Relaxed surfaces of MgZn4S5 (I-4)

Miller indices refer to the conventional cell with roughly a = 8.6 Å, c = 5.4 Å. A slab's termination, or an adsorbate's site, needn't be the most stable one. Unless it was free, the lattice is the bulk crystal's, which may come from another functional.

A (120) slab (6 Mg, 30 S and 24 Zn atoms), relaxed in r2SCAN:
60
Lattice="5.4481 0 0 0 19.2385 0 0 0 24.053" pbc="T T F"
S 3.991 0.04 7.049
S 4.095 3.858 7.138
S 4.075 7.668 7.129
S 4.136 11.442 7.062
S 4.151 15.471 7.087
Mg 2.978 13.458 7.534
Zn 3.025 17.336 7.644
Zn 3.009 1.961 7.676
Zn 3.018 5.76 7.684
Zn 3.027 9.584 7.675
Mg 5.38 0.007 9.035
Zn 5.38 7.711 9.037
Zn 5.355 11.513 9.023
Zn 5.376 3.861 9.065
S 1.258 5.784 9.133
Zn 5.359 15.39 9.055
S 1.325 1.992 9.206
S 1.292 9.613 9.163
S 1.224 13.454 9.174
S 1.329 17.257 9.17
S 3.961 11.553 10.945
S 4.083 7.752 11.034
S 4.018 15.39 11.018
Zn 2.662 1.929 11.148
S 4.074 3.796 11.057
Mg 2.652 5.776 11.145
Zn 2.657 9.611 11.089
Zn 2.637 13.489 11.065
Zn 2.647 17.298 11.118
S 3.979 19.231 11.075
Zn 5.372 0.017 12.935
Mg 5.377 11.539 12.908
Zn 5.386 15.386 12.905
S 1.294 1.924 13.035
Zn 5.361 3.826 12.988
Zn 5.381 7.704 12.964
S 1.359 9.563 13.019
S 1.35 13.519 12.996
S 1.255 17.322 12.978
S 1.237 5.762 13.108
S 4.049 15.322 14.848
S 4.053 0.058 14.883
S 3.948 3.861 14.879
S 4.016 7.701 14.89
S 3.982 11.531 14.92
Zn 2.635 1.924 14.998
Zn 2.631 5.802 15.03
Zn 2.656 9.604 15.016
Zn 2.652 13.454 14.988
Mg 2.656 17.308 15.018
Zn 0.303 7.731 16.378
Zn 0.294 11.555 16.369
Zn 0.285 15.354 16.377
Zn 0.301 19.217 16.409
Mg 0.254 3.857 16.519
S 1.351 9.647 16.924
S 1.37 13.457 16.915
S 1.427 1.843 16.966
S 1.411 5.872 16.991
S 1.267 17.275 17.004

A (312) slab (6 Mg, 30 S and 24 Zn atoms), relaxed in r2SCAN with the first 20 atoms held:
60
Lattice="6.6658 0 0 2.2129 15.7146 0 0 0 24.0783" pbc="T T F"
S 5.582 3.946 11.01
S 1.139 0.826 11.143
Zn 1.116 3.165 11.076
Zn 5.569 6.281 11.091
S 3.34 6.996 11.076
Mg 3.326 9.431 11.081
S 7.696 10.241 11.095
Zn 7.753 12.575 11.064
S 5.546 13.359 11.081
Zn 5.532 15.702 11.093
S 2.243 13.377 12.935
S 4.454 0.712 13.001
Mg 4.439 3.147 13.006
S 2.143 3.957 13.02
Zn 2.2 6.291 12.989
S 6.659 7.075 13.006
Zn 6.645 9.418 13.018
Zn 4.442 12.596 13.001
Zn 2.23 15.712 13.016
S 4.465 10.256 13.068
S 1.136 0.775 7.062
S 5.532 3.797 7.105
S 3.178 7.068 7.127
S 7.686 10.178 7.137
S 5.518 13.345 7.163
Mg 5.31 6.113 7.548
Zn 3.001 9.245 7.649
Zn 0.865 2.925 7.659
Zn 7.468 12.349 7.684
Zn 5.28 15.53 7.67
Mg 0.032 0.015 9.083
Zn 4.467 3.17 9.057
Zn 2.235 6.303 9.099
Zn 6.68 9.455 9.1
S 4.469 10.239 9.087
Zn 4.481 12.582 9.092
S 4.41 0.827 9.202
S 2.25 3.95 9.164
S 6.704 7.117 9.222
S 2.246 13.298 9.166
S 1.138 0.811 14.905
S 3.367 7.105 14.859
S 7.791 10.158 14.922
S 5.501 13.403 14.916
Zn 3.351 0.026 14.987
Zn 1.132 3.157 15.022
S 5.598 3.973 14.995
Zn 5.576 6.328 14.993
Zn 3.362 9.445 15
Mg 7.789 12.591 15
Zn 4.178 2.911 16.434
Zn 6.323 9.236 16.407
Zn 4.133 12.395 16.43
Zn 8.631 15.528 16.414
Mg 1.969 6.117 16.54
S 4.422 0.729 16.92
S 4.366 10.211 16.947
S 2.191 3.798 16.975
S 6.506 7.075 16.976
S 2.208 13.379 17.024

A (130) slab (8 Mg, 40 S and 32 Zn atoms), relaxed in r2SCAN with the first 30 atoms held:
80
Lattice="10.8962 0 0 2.7241 13.6037 0 0 0 25.2029" pbc="T T F"
S 4.032 11.171 10.642
S 9.48 11.171 10.642
Zn 2.719 13.082 10.967
Zn 8.167 13.082 10.967
S 1.362 1.36 11.241
S 6.81 1.36 11.241
Zn 5.443 3.243 11.515
Zn 10.891 3.243 11.515
S 1.308 5.153 11.84
S 6.756 5.153 11.84
Zn 5.453 7.076 12.08
Zn 10.901 7.076 12.08
S 6.864 8.923 12.313
S 12.312 8.923 12.313
Mg 5.448 10.883 12.601
Mg 10.896 10.883 12.601
S 6.864 12.843 12.89
S 12.312 12.843 12.89
Zn 2.729 1.087 13.123
Zn 8.177 1.087 13.123
S 4.032 3.009 13.363
S 9.48 3.009 13.363
Zn 2.719 4.92 13.688
Zn 8.167 4.92 13.688
S 4.086 6.802 13.962
S 9.534 6.802 13.962
Zn 2.719 8.684 14.236
Zn 8.167 8.684 14.236
S 4.032 10.594 14.561
S 9.48 10.594 14.561
S 7.32 1.945 7.23
S 1.291 1.983 7.356
Mg 9.822 1.703 7.741
S 6.863 5.736 7.817
S 1.592 5.91 7.844
Zn 6.046 3.641 8.077
Zn 11.532 3.965 8.168
S 6.886 9.514 8.42
S 12.38 9.515 8.4
Zn 5.833 7.535 8.67
Zn 11.297 7.571 8.737
S 6.873 13.317 9.037
S 12.206 13.249 9.082
Zn 7.625 1.042 9.222
Zn 2.659 1.48 9.212
Zn 11.202 11.211 9.176
Zn 5.832 11.346 9.206
S 4.222 3.371 9.501
S 9.697 3.507 9.538
Mg 8.197 5.4 9.807
Mg 2.853 5.381 9.862
S 4.144 7.406 10.195
S 9.567 7.395 10.193
Zn 8.135 9.254 10.344
Zn 2.728 9.259 10.353
Zn 2.727 12.519 14.856
Zn 8.134 12.499 14.853
S 6.856 0.748 14.992
S 1.404 0.775 15.025
Mg 5.562 2.771 15.347
Mg 10.928 2.767 15.393
S 1.529 4.655 15.664
S 6.941 4.778 15.696
Zn 5.379 6.656 15.987
Zn 10.33 7.181 15.985
Zn 5.829 10.366 15.983
Zn 11.205 10.614 16.037
S 12.201 8.56 16.125
S 6.88 8.41 16.165
Zn 3.13 0.534 16.481
Zn 8.543 0.69 16.521
S 6.9 12.176 16.775
S 12.363 12.334 16.81
Zn 3.35 4.172 17.045
Zn 8.771 4.556 17.118
S 4.307 2.222 17.36
S 9.587 2.463 17.388
Mg 1.651 6.471 17.434
S 4.009 6.162 17.842
S 10.044 6.249 17.965
